Relaxed point defects in PtGe2 (Pnnm)

Each is one defect in a periodic cell, named by the atoms that it adds and removes. Nearby atoms may have rearranged, and its site needn't be the most stable one. Unless it was free, the lattice is the bulk crystal's, which may come from another functional.

Zn in place of one Pt atom (Ge32Pt15Zn), relaxed in r2SCAN:
48
Lattice="-5.7629 -6.2267 5.9234 5.7629 -6.2267 5.9234 5.7629 6.2267 5.9234" pbc="T T T"
Zn 0 0 0
Ge -0.96 -2.313 2.932
Pt 0 0 2.895
Pt -2.862 -3.091 4.435
Pt 2.866 -3.104 4.442
Ge 1.883 -0.785 4.424
Ge 3.843 0.774 4.429
Pt 2.862 3.091 4.435
Pt 0 -6.227 5.923
Ge 0.959 -3.899 5.923
Ge -0.965 -2.312 5.923
Ge 4.754 -2.304 5.923
Pt 0 0 5.923
Pt 5.763 0 5.923
Ge 4.771 3.806 5.923
Ge -3.794 -7.016 7.389
Ge 1.89 -7.048 7.399
Ge -1.89 -5.405 7.399
Ge 3.794 -5.437 7.389
Pt -2.862 -3.091 7.412
Pt 2.866 -3.104 7.405
Ge 1.883 -0.785 7.423
Ge 3.843 0.774 7.418
Pt 2.862 3.091 7.412
Ge -0.966 -8.55 8.888
Pt 0 -6.227 8.878
Ge 0.966 -3.904 8.888
Ge 6.723 -3.914 8.855
Ge -0.96 -2.313 8.915
Ge 4.797 -2.323 8.882
Pt 5.763 0 8.892
Ge 6.729 2.323 8.882
Pt 0 0 8.952
Ge 3.879 -5.442 10.347
Ge 1.92 -7.001 10.352
Pt 2.897 -3.122 10.365
Ge 1.969 -0.79 10.382
Ge 7.653 -0.821 10.371
Ge 3.872 0.821 10.371
Ge 9.557 0.79 10.382
Ge 0.992 -10.032 11.847
Ge 1.009 -3.922 11.847
Ge 6.728 -3.915 11.847
Ge 4.804 -2.327 11.847
Ge 1.92 -7.001 13.342
Ge 3.879 -5.442 13.347
Pt 2.897 -3.122 13.329
Ge 6.723 -3.914 14.839
